Relaxed structures from a DFT study of an N vacancy near the interface of SiO2 on Si3N4

They can include metastable forms and reference structures, such as a clean host or a free molecule. Learned potentials proposed many of the starting structures, and made any amorphous part.

A periodic cell (H11N80O75Si97, charge -1), relaxed in r2SCAN:
263
Lattice="11.3 0 0 0 11.3 0 0.0291 0.0511 25.4063" pbc="T T T"
Si 0.94 8.005 0.148
O 6.202 10.189 0.146
Si 6.787 8.673 0.235
O 8.907 5.977 0.337
O 10.407 10.628 0.305
N 10.565 7.962 0.425
Si 3.159 9.778 0.359
Si 9.601 2.258 0.664
O 11.071 2.919 0.86
O 5.09 6.02 0.927
N 4.09 8.387 0.904
N 1.586 9.43 0.903
Si 1.115 1.942 0.999
Si 6.116 4.796 1.136
N 2.499 5.298 1.147
N 3.746 11.19 1.125
N 8.299 3.13 1.282
Si 5.473 10.985 1.312
Si 9.916 6.677 1.393
O 2.516 2.483 1.483
Si 3.442 3.845 1.542
N 6.24 1.102 1.659
Si 1.372 6.422 1.657
N 9.233 0.893 1.836
N 6.628 8.05 1.85
N 5.125 3.602 1.914
N 11.152 5.595 1.906
Si 10.573 11.135 1.877
Si 7.761 1.64 2.084
N 0.631 0.876 2.222
N 7.169 5.322 2.435
Si 5.02 8.482 2.413
Si 1.272 9.279 2.606
Si 5.538 2.223 2.814
Si 8.086 3.932 2.8
N 5.195 10.12 2.833
N 9.141 7.161 2.921
N 10.928 9.807 2.881
Si 3.741 11.079 2.918
Si 7.395 6.967 2.953
N 1.474 7.618 3.029
H 10.24 9.067 2.979
N 7.139 2.571 3.449
Si 11.07 4.641 3.357
H 3.653 6.923 3.5
N 2.378 10.226 3.54
N 0.96 3.448 3.636
N 4.3 1.31 3.69
N 9.569 3.877 3.689
Si 2.624 4.075 3.691
N 4.416 7.549 3.722
Si 0.714 1.734 3.802
H 9.698 1.749 4
N 10.482 1.339 4.48
N 2.546 5.63 4.461
Si 9.709 6.706 4.526
N 11.227 5.988 4.578
Si 1.429 6.865 4.592
N 6.852 7.37 4.6
N 1.935 1.156 4.93
N 8.502 5.534 5.128
Si 1.889 10.734 5.117
Si 3.506 1.853 5.176
H 7.465 2.476 5.187
N 3.396 3.49 5.16
Si 5.267 7.216 5.165
Si 9.115 3.994 5.411
N 0.328 10.404 5.686
Si 10.297 0.324 5.78
Si 3.272 5.013 5.873
Si 7.825 6.816 5.921
N 9.305 7.76 5.856
N 8.11 2.716 5.955
N 4.844 5.687 6.002
N 1.93 7.627 6.117
N 3.076 10.13 6.248
H 11.016 4.861 6.311
N 8.935 10.683 6.271
H 5.575 10.64 6.444
N 10.273 4.238 6.607
N 5.089 8.28 6.564
N 4.188 1.481 6.727
Si 3.372 8.5 6.755
Si 9.313 9.078 6.882
Si 4.3 11.089 6.988
N 10.747 0.856 7.324
N 2.231 5.181 7.295
Si 5.776 5.268 7.4
N 7.012 6.536 7.39
Si 0.364 10.643 7.385
Si 7.489 2.497 7.529
N 6.068 3.54 7.627
Si 1.819 6.799 7.686
N 7.718 9.154 7.748
Si 7.998 10.893 7.744
Si 6.348 8.126 7.845
N 6.819 0.872 7.921
N 10.771 9.292 7.958
Si 4.684 2.543 8.071
N 1.645 0.2 8.159
Si 10.283 3.788 8.215
N 0.613 3.149 8.292
N 3.154 7.691 8.297
Si 0.551 1.491 8.418
N 8.941 2.727 8.505
Si 1.979 4.079 8.583
N 4.236 10.819 8.723
N 4.886 5.545 8.824
N 3.285 3.107 8.868
N 0.587 6.965 8.917
Si 5.679 0.373 9.236
N 8.896 11.168 9.188
Si 0.251 8.609 9.299
Si 4.288 7.023 9.415
Si 2.615 10.958 9.442
N 5.623 8.141 9.459
Si 9.415 1.473 9.583
N 10.239 4.862 9.558
H 5.271 4.993 9.584
N 5.104 1.86 9.705
N 1.708 9.542 9.881
N 11.097 1.271 9.98
N 1.73 4.854 10.127
H 9.37 4.866 10.072
Si 0.259 5.748 10.173
N 6.484 10.647 10.301
Si 3.573 2.305 10.4
N 2.426 0.995 10.676
Si 8.069 11.178 10.672
Si 5.87 9.139 10.832
N 10.907 8.688 10.892
N 8.445 1.58 10.983
N 3.866 6.506 11.023
H 8.798 7.045 11.037
Si 2.931 5.031 11.328
Si 0.661 0.866 11.376
Si 1.175 9.215 11.471
N 3.672 3.485 11.701
N 11.175 6.25 11.823
Si 9.979 7.537 11.761
O 7.038 8.739 11.934
N 4.467 9.186 11.908
N 8.709 10.755 12.238
Si 3.766 7.646 12.308
N 0.949 10.678 12.287
N 2.038 8.017 12.411
Si 9.083 1.171 12.493
N 10.784 1.597 12.605
O 2.235 5.411 12.765
O 5.61 4.742 12.932
Si 1.154 6.61 12.93
Si 7.434 9.942 12.999
N 6.086 11.07 13.035
Si 4.524 3.541 13.244
N 9.619 8.153 13.322
Si 4.607 10.253 13.312
H 10.184 8.975 13.514
O 3.258 11.133 13.539
O 5.408 2.248 13.591
O 8.043 1.639 13.68
N 4.659 7.06 13.75
Si 1.695 10.745 13.813
Si 6.006 5.964 13.918
O 7.461 6.745 13.913
Si 6.508 1.151 13.958
Si 0.11 1.885 14.143
O 1.194 3.075 14.194
O 0.843 6.871 14.517
Si 8.418 7.946 14.524
O 0.904 0.559 14.641
O 3.601 3.738 14.615
O 1.513 9.424 14.7
N 7.571 9.446 14.652
N 4.847 9.554 14.9
O 10.253 2.19 15.21
Si 4.522 7.925 15.242
O 6.168 5.159 15.332
Si 2.25 3.282 15.421
O 6.391 0.538 15.475
Si 1.533 8.01 15.469
Si 6.285 10.197 15.636
O 3.057 7.622 15.836
O 9.128 7.774 15.967
O 2.419 1.86 16.245
O 5.645 7.412 16.328
O 1.537 4.356 16.462
Si 6.33 5.974 16.717
Si 10.229 2 16.809
O 10.514 5.783 16.812
O 0.829 8.214 16.903
O 8.726 1.59 17.166
Si 9.312 6.779 17.227
O 6.155 9.973 17.25
O 0.065 0.956 17.268
O 7.836 6.084 17.309
Si 1.673 0.888 17.376
Si 0.22 4.663 17.407
O 1.946 10.564 17.506
O 10.587 3.365 17.559
O 5.476 5.165 17.784
Si 1.188 9.242 18.124
O 4.662 2.818 18.368
Si 7.96 1.813 18.565
O 7.256 3.274 18.637
Si 5.822 10.791 18.62
O 4.364 0.187 18.735
O 6.823 0.722 18.712
O 2.238 1.584 18.73
O 9.668 7.479 18.657
O 11.042 9.697 18.709
Si 5.775 3.932 18.773
O 0.593 5.102 18.901
Si 3.807 1.664 19.126
O 2.034 8.409 19.26
Si 9.954 8.823 19.544
O 9.05 1.499 19.706
O 8.518 9.516 19.784
O 6.005 9.867 19.941
O 5.671 4.619 20.224
O 3.735 6.508 20.219
Si 0.684 4.953 20.512
Si 2.431 7.443 20.535
O 3.9 2.124 20.666
O 1.78 3.789 20.752
Si 7.338 9.823 20.875
O 1.224 6.426 20.962
O 10.607 8.732 21.035
Si 4.739 5.588 21.129
Si 8.985 0.978 21.242
O 10.584 4.537 21.271
Si 3.066 3.201 21.544
O 7.691 11.3 21.497
O 10.281 0.062 21.557
O 2.836 8.359 21.815
O 8.944 2.385 22.043
O 3.911 4.507 22.017
O 5.64 6.554 22.028
O 7.169 8.702 22.026
Si 10.839 9.947 22.121
O 1.112 10.177 22.415
Si 9.995 3.559 22.476
O 2.584 2.334 22.789
Si 6.68 7.412 22.918
O 11.257 2.728 23
Si 2.154 9.118 23.07
O 7.96 6.478 23.27
O 10.076 9.491 23.454
Si 1.375 2.782 23.742
O 9.263 4.355 23.682
O 1.274 8.075 23.956
O 1.58 4.394 24.075
O 3.202 9.804 24.108
O 3.523 6.447 24.275
Si 8.241 5.372 24.44
N 5.977 7.817 24.423
H 9.447 1.811 24.709
O 1.345 1.601 24.85
Si 2.844 5.066 24.877
O 6.859 4.748 25.035
Si 9.851 9.328 25.042
O 3.861 3.877 25.2
O 8.312 8.966 25.188
Si 4.624 7.165 25.259

A periodic cell (H11N80O75Si97, charge -1), relaxed in r2SCAN:
263
Lattice="11.3 0 0 0 11.3 0 0.0291 0.0511 25.4063" pbc="T T T"
O 8.405 8.829 0.074
O 6.273 10.149 0.128
Si 6.844 8.63 0.257
O 10.468 10.632 0.286
O 9.021 5.89 0.357
N 10.744 7.902 0.42
Si 3.152 9.773 0.359
Si 9.624 2.297 0.636
O 11.097 2.98 0.785
O 4.95 5.918 0.751
N 4.131 8.372 0.841
N 1.633 9.353 0.937
Si 1.178 2.083 1.013
Si 6.112 4.834 1.051
N 3.772 11.205 1.089
N 8.304 3.155 1.245
Si 3.421 4.02 1.275
Si 5.495 10.952 1.263
Si 10.024 6.67 1.372
N 6.256 1.091 1.573
O 2.522 2.705 1.662
N 5.032 3.575 1.655
N 9.266 0.942 1.815
N 6.575 7.983 1.839
Si 10.623 11.194 1.838
Si 1.537 6.467 1.907
Si 7.763 1.657 2.032
N 11.259 5.628 1.962
N 0.665 0.984 2.198
N 2.703 5.184 2.28
N 7.091 5.324 2.402
Si 4.994 8.459 2.385
Si 1.276 9.311 2.602
Si 5.489 2.229 2.661
Si 8.046 3.951 2.757
N 5.197 10.104 2.794
Si 7.379 6.959 2.941
N 9.132 7.14 2.88
N 10.946 9.894 2.879
Si 3.755 11.089 2.875
H 10.245 9.164 2.957
N 1.435 7.709 3.205
N 7.058 2.617 3.36
Si 11.01 4.713 3.389
H 3.576 6.978 3.525
N 2.378 10.302 3.526
N 4.302 1.339 3.606
N 0.902 3.526 3.698
N 9.512 3.922 3.676
N 4.38 7.554 3.722
Si 0.714 1.797 3.809
Si 2.392 4.385 3.776
H 9.701 1.78 3.983
N 10.484 1.386 4.476
Si 9.651 6.757 4.51
N 11.154 6.046 4.638
N 6.819 7.404 4.584
N 2.411 5.759 4.746
Si 1.317 7.001 4.763
N 1.947 1.238 4.92
N 3.445 3.614 4.923
Si 3.521 1.951 5.068
N 8.444 5.576 5.117
Si 1.899 10.804 5.101
H 7.405 2.507 5.182
Si 5.238 7.259 5.168
Si 9.06 4.039 5.404
N 0.339 10.46 5.676
Si 10.3 0.362 5.772
N 9.261 7.813 5.839
N 8.071 2.742 5.93
Si 3.306 5.036 5.94
Si 7.788 6.865 5.917
N 4.865 5.716 6.038
N 3.072 10.195 6.242
H 10.9 4.975 6.316
N 1.84 7.751 6.271
N 8.935 10.723 6.264
H 5.557 10.742 6.377
N 10.209 4.293 6.613
N 5.066 8.327 6.571
N 4.175 1.601 6.662
Si 3.35 8.574 6.817
Si 9.296 9.116 6.88
Si 4.288 11.191 6.94
N 10.74 0.886 7.323
N 2.295 5.197 7.379
Si 5.801 5.308 7.433
N 7.012 6.591 7.404
Si 0.361 10.67 7.378
Si 7.483 2.525 7.524
N 6.078 3.579 7.643
N 7.702 9.204 7.743
Si 7.996 10.935 7.737
Si 1.849 6.821 7.763
N 6.81 0.905 7.907
Si 6.336 8.175 7.852
N 10.761 9.317 7.955
Si 4.685 2.589 8.077
N 1.637 0.233 8.156
Si 10.269 3.823 8.215
N 0.601 3.184 8.278
Si 0.543 1.522 8.415
N 3.188 7.717 8.352
N 8.937 2.749 8.496
Si 1.972 4.089 8.631
N 4.233 10.885 8.677
N 3.277 3.111 8.891
N 4.925 5.563 8.866
N 0.6 6.978 8.963
Si 5.679 0.405 9.225
N 8.886 11.206 9.186
Si 0.245 8.632 9.3
Si 2.614 10.989 9.43
Si 4.318 7.036 9.454
N 5.636 8.172 9.475
Si 9.417 1.503 9.587
N 10.236 4.88 9.574
H 5.305 5.003 9.62
N 5.118 1.893 9.708
N 1.708 9.571 9.874
N 11.102 1.299 9.984
H 9.362 4.898 10.077
N 1.719 4.848 10.174
Si 0.258 5.758 10.209
N 6.473 10.682 10.302
Si 3.584 2.314 10.418
N 2.436 1.004 10.68
Si 8.062 11.213 10.672
Si 5.879 9.168 10.845
N 10.914 8.709 10.898
N 8.45 1.613 10.989
N 3.877 6.51 11.049
H 8.812 7.066 11.047
Si 0.668 0.876 11.383
Si 2.936 5.037 11.361
Si 1.19 9.228 11.469
N 3.674 3.487 11.724
Si 9.991 7.559 11.772
N 11.18 6.267 11.852
O 7.057 8.761 11.928
N 4.48 9.196 11.923
N 8.717 10.778 12.228
Si 3.777 7.657 12.326
N 0.966 10.686 12.294
N 2.046 8.031 12.419
Si 9.093 1.19 12.495
N 10.795 1.603 12.613
O 2.243 5.425 12.796
O 5.609 4.747 12.935
Si 1.163 6.627 12.955
Si 7.458 9.953 13.001
N 6.103 11.075 13.047
Si 4.532 3.541 13.265
N 9.639 8.174 13.33
Si 4.624 10.257 13.331
H 10.2 8.997 13.528
O 5.424 2.251 13.602
O 3.268 11.126 13.562
O 8.056 1.652 13.686
N 4.676 7.067 13.76
Si 1.705 10.733 13.827
Si 6.023 5.97 13.913
O 7.476 6.758 13.898
Si 6.525 1.157 13.97
Si 0.114 1.868 14.159
O 1.204 3.051 14.219
O 0.862 6.882 14.544
Si 8.439 7.946 14.529
O 3.609 3.717 14.638
N 7.605 9.453 14.649
O 0.899 0.538 14.652
O 1.524 9.42 14.731
N 4.878 9.555 14.913
O 10.253 2.148 15.227
O 6.205 5.154 15.316
Si 4.549 7.926 15.256
Si 2.264 3.241 15.447
O 6.417 0.54 15.485
Si 1.556 8.009 15.509
Si 6.326 10.195 15.633
O 3.087 7.627 15.854
O 9.145 7.75 15.969
O 2.433 1.807 16.254
O 5.675 7.399 16.329
O 1.548 4.307 16.491
Si 6.357 5.958 16.709
Si 10.241 1.952 16.826
O 10.535 5.756 16.816
O 0.872 8.175 16.957
O 8.748 1.521 17.198
Si 9.333 6.752 17.23
O 6.241 9.939 17.237
O 0.088 0.922 17.289
O 7.859 6.056 17.309
Si 1.695 0.835 17.399
Si 0.222 4.622 17.423
O 10.576 3.33 17.559
O 1.956 10.511 17.563
O 5.495 5.136 17.755
Si 1.215 9.186 18.203
O 4.692 2.778 18.27
O 4.395 0.131 18.635
Si 7.977 1.769 18.591
O 7.274 3.234 18.632
Si 5.856 10.74 18.599
O 6.834 0.685 18.75
O 2.287 1.537 18.737
Si 5.786 3.892 18.731
O 9.679 7.444 18.665
O 11.065 9.649 18.77
O 0.574 5.044 18.922
Si 3.874 1.613 19.054
O 2.024 8.344 19.366
Si 9.958 8.774 19.575
O 9.052 1.451 19.746
O 8.523 9.486 19.771
O 5.999 9.799 19.912
O 5.652 4.58 20.176
O 3.741 6.503 20.395
Si 0.744 4.808 20.518
O 4.065 2.064 20.587
O 1.921 3.693 20.605
Si 2.38 7.383 20.675
Si 7.328 9.759 20.851
O 1.218 6.282 21.015
O 10.567 8.652 21.082
Si 4.775 5.506 21.173
Si 8.948 0.896 21.27
O 10.676 4.306 21.282
Si 3.148 3.071 21.468
O 7.641 11.232 21.497
O 10.222 11.258 21.605
O 3.993 4.357 22.034
O 2.608 8.248 22.013
O 7.189 8.612 21.976
O 8.899 2.293 22.091
O 5.759 6.391 22.076
Si 10.758 9.847 22.205
Si 10.031 3.397 22.502
O 2.592 2.055 22.584
O 0.986 10.073 22.637
Si 6.773 7.333 22.91
O 11.216 2.439 23.041
O 1.62 4.263 23.296
O 8.099 6.469 23.283
Si 2.002 8.993 23.362
Si 1.431 2.639 23.531
O 9.943 9.369 23.506
O 9.337 4.274 23.684
O 3.566 6.562 24.045
O 3.204 9.835 24.12
Si 2.354 5.412 24.205
Si 8.357 5.34 24.434
N 6.076 7.776 24.409
O 1.073 6.294 24.541
H 9.451 1.806 24.705
O 1.605 1.794 24.895
O 6.915 4.785 24.993
O 3.131 4.344 25.146
Si 4.629 7.183 25.135
Si 9.953 9.259 25.123
Si 1.169 7.822 25.384

A periodic cell (H11N80O75Si97, charge +1), relaxed in HSE06:
263
Lattice="11.3 0 0 0 11.3 0 0.0291 0.0511 25.4063" pbc="T T T"
O 6.258 10.122 0.137
Si 1.08 7.883 0.212
Si 6.851 8.618 0.268
Si 3.195 9.741 0.349
O 10.479 10.592 0.316
O 8.983 5.931 0.351
N 10.704 7.88 0.467
Si 9.629 2.28 0.662
O 11.103 2.958 0.826
O 4.993 5.874 0.827
N 4.11 8.32 0.861
N 1.652 9.347 0.934
Si 1.16 2.033 1.035
Si 6.167 4.783 1.121
N 3.786 11.157 1.096
Si 3.56 3.887 1.176
N 8.309 3.133 1.283
Si 5.513 10.928 1.289
Si 9.982 6.64 1.418
O 2.577 2.636 1.515
N 6.282 1.053 1.614
N 9.285 0.918 1.808
N 5.105 3.542 1.78
Si 1.507 6.332 1.847
N 6.596 7.953 1.837
N 11.227 5.568 1.939
Si 10.631 11.165 1.867
Si 7.788 1.625 2.065
N 2.693 5.072 2.077
N 0.691 0.929 2.211
N 7.142 5.296 2.443
Si 5.016 8.426 2.406
Si 1.295 9.277 2.631
Si 5.535 2.171 2.737
Si 8.071 3.911 2.814
N 5.209 10.067 2.797
N 9.144 7.129 2.904
N 10.969 9.844 2.878
Si 3.768 11.044 2.896
Si 7.394 6.936 2.974
H 10.262 9.127 2.992
N 1.46 7.63 3.107
N 7.106 2.557 3.406
Si 11.022 4.665 3.402
H 3.593 6.946 3.528
N 2.393 10.247 3.539
N 4.317 1.28 3.62
N 0.932 3.471 3.614
N 9.537 3.883 3.718
Si 2.436 4.311 3.657
N 4.4 7.519 3.717
Si 0.724 1.75 3.819
H 9.734 1.89 4.079
N 10.489 1.347 4.46
Si 9.669 6.726 4.535
N 2.457 5.705 4.596
N 11.182 6.01 4.609
N 6.828 7.39 4.585
Si 1.358 6.941 4.7
N 3.462 3.571 4.844
N 1.962 1.199 4.902
Si 3.529 1.914 5.07
N 8.451 5.564 5.105
Si 1.899 10.773 5.122
H 7.441 2.482 5.199
Si 5.249 7.227 5.175
Si 9.068 4.037 5.447
N 0.332 10.451 5.673
Si 10.292 0.346 5.779
N 9.275 7.786 5.842
Si 3.303 5.001 5.862
Si 7.796 6.855 5.921
N 8.09 2.733 5.952
N 4.858 5.682 6.003
N 1.885 7.689 6.191
N 3.069 10.167 6.247
N 8.932 10.701 6.258
H 10.903 4.992 6.361
H 5.546 10.714 6.392
N 10.206 4.316 6.644
N 5.07 8.302 6.554
N 4.173 1.583 6.653
Si 3.361 8.542 6.795
Si 9.301 9.101 6.881
Si 4.279 11.172 6.954
N 10.728 0.872 7.325
N 2.279 5.159 7.292
Si 5.782 5.286 7.418
N 6.995 6.568 7.384
Si 0.348 10.659 7.382
Si 7.482 2.511 7.54
N 6.074 3.563 7.631
Si 1.85 6.785 7.713
N 7.698 9.178 7.718
Si 7.984 10.913 7.73
Si 6.332 8.153 7.844
N 6.801 0.89 7.901
N 10.763 9.296 7.939
N 1.631 0.223 8.137
Si 4.689 2.569 8.073
Si 10.267 3.81 8.239
N 0.599 3.171 8.269
N 3.175 7.688 8.314
Si 0.539 1.511 8.414
N 8.937 2.736 8.5
Si 1.977 4.08 8.592
N 4.219 10.875 8.679
N 4.901 5.551 8.842
N 3.277 3.101 8.866
N 0.597 6.957 8.909
Si 5.67 0.389 9.224
N 8.879 11.175 9.172
Si 0.253 8.607 9.282
Si 4.307 7.026 9.437
Si 2.598 10.984 9.422
N 5.624 8.16 9.455
Si 9.413 1.47 9.568
N 10.236 4.877 9.579
H 5.289 4.996 9.595
N 5.105 1.878 9.694
N 1.702 9.557 9.854
N 11.092 1.28 9.969
H 9.402 4.826 10.145
N 1.741 4.865 10.123
Si 0.267 5.755 10.181
N 6.468 10.661 10.288
Si 3.57 2.308 10.399
N 2.414 1.005 10.658
Si 8.056 11.189 10.662
Si 5.879 9.146 10.837
N 10.917 8.68 10.877
N 8.444 1.585 10.963
N 3.886 6.503 11.036
H 8.811 7.034 11.017
Si 2.942 5.035 11.332
Si 0.655 0.867 11.366
Si 1.182 9.217 11.451
N 3.671 3.484 11.7
Si 9.982 7.533 11.75
N 11.187 6.257 11.824
O 7.064 8.746 11.911
N 4.49 9.169 11.918
N 8.712 10.767 12.219
Si 3.776 7.641 12.322
N 0.954 10.681 12.265
N 2.049 8.027 12.399
Si 9.081 1.181 12.473
N 10.787 1.595 12.594
O 2.242 5.422 12.762
Si 1.166 6.623 12.923
O 5.589 4.729 12.992
Si 7.453 9.94 12.986
N 6.099 11.058 13.03
Si 4.505 3.52 13.254
N 9.598 8.142 13.307
Si 4.625 10.239 13.312
H 10.17 8.953 13.519
O 3.272 11.108 13.516
O 8.032 1.661 13.643
O 5.386 2.226 13.587
N 4.646 7.061 13.782
Si 1.708 10.746 13.786
Si 6.512 1.151 13.937
Si 5.974 5.951 13.975
O 7.433 6.722 13.972
Si 0.089 1.869 14.144
O 1.097 3.118 14.267
O 0.855 6.889 14.508
Si 8.407 7.935 14.519
O 0.957 0.585 14.614
O 3.559 3.696 14.608
N 7.581 9.443 14.636
O 1.496 9.441 14.687
N 4.863 9.559 14.907
O 10.2 2.057 15.205
Si 4.517 7.939 15.266
Si 2.213 3.297 15.436
O 6.097 5.164 15.41
O 6.418 0.544 15.457
Si 1.529 8.034 15.457
Si 6.308 10.207 15.61
O 3.047 7.665 15.857
O 9.125 7.789 15.962
O 2.368 1.891 16.293
O 5.612 7.422 16.384
O 1.569 4.409 16.482
Si 10.205 1.988 16.805
O 10.522 5.822 16.821
Si 6.317 6 16.769
O 0.818 8.241 16.893
O 8.703 1.652 17.232
Si 9.306 6.803 17.219
O 6.199 9.991 17.232
O 0.034 0.961 17.325
O 7.839 6.1 17.311
Si 1.64 0.899 17.4
Si 0.221 4.686 17.372
O 10.6 3.384 17.468
O 1.93 10.582 17.535
O 5.542 5.222 17.935
Si 1.177 9.25 18.115
O 4.667 2.812 18.33
Si 7.957 1.815 18.639
Si 5.843 10.779 18.599
O 4.38 0.173 18.715
O 9.648 7.491 18.663
O 11.05 9.69 18.748
O 6.82 0.723 18.762
O 2.248 1.571 18.763
O 7.237 3.269 18.808
Si 5.752 3.91 18.823
O 0.562 5.073 18.898
Si 3.827 1.644 19.073
O 2.026 8.392 19.251
Si 9.946 8.821 19.552
O 9.05 1.458 19.767
O 8.522 9.532 19.801
O 6 9.84 19.919
O 5.442 4.462 20.334
O 3.685 6.48 20.315
Si 0.656 4.955 20.488
Si 2.375 7.46 20.536
O 3.949 2.138 20.633
O 1.841 3.851 20.731
Si 7.32 9.808 20.86
O 1.188 6.418 20.966
O 10.579 8.708 21.056
Si 4.724 5.612 21.168
Si 8.951 0.929 21.292
O 10.609 4.464 21.279
Si 3.022 3.107 21.48
O 7.646 11.268 21.531
O 10.229 11.313 21.669
O 2.799 8.358 21.815
O 7.158 8.658 21.995
O 8.912 2.35 22.083
O 5.692 6.469 22.073
Si 10.794 9.883 22.178
O 3.813 4.533 22.257
Si 9.979 3.509 22.474
O 1.06 10.118 22.507
O 2.557 2.246 22.722
Si 6.752 7.386 22.918
O 11.229 2.654 23.017
Si 2.148 9.084 23.104
O 8.034 6.466 23.268
O 10.069 9.366 23.513
Si 1.358 2.741 23.685
O 9.3 4.334 23.683
O 1.663 4.392 23.813
Si 3.2 4.909 23.85
O 1.397 7.964 24.019
O 3.626 6.432 24.125
O 3.214 9.793 24.103
Si 8.309 5.366 24.446
N 6.06 7.762 24.431
H 9.475 1.838 24.706
O 1.479 1.703 24.895
O 3.829 3.96 24.958
O 6.903 4.765 25.023
Si 9.947 9.254 25.114
Si 4.678 7.132 25.219
O 8.42 8.878 25.38
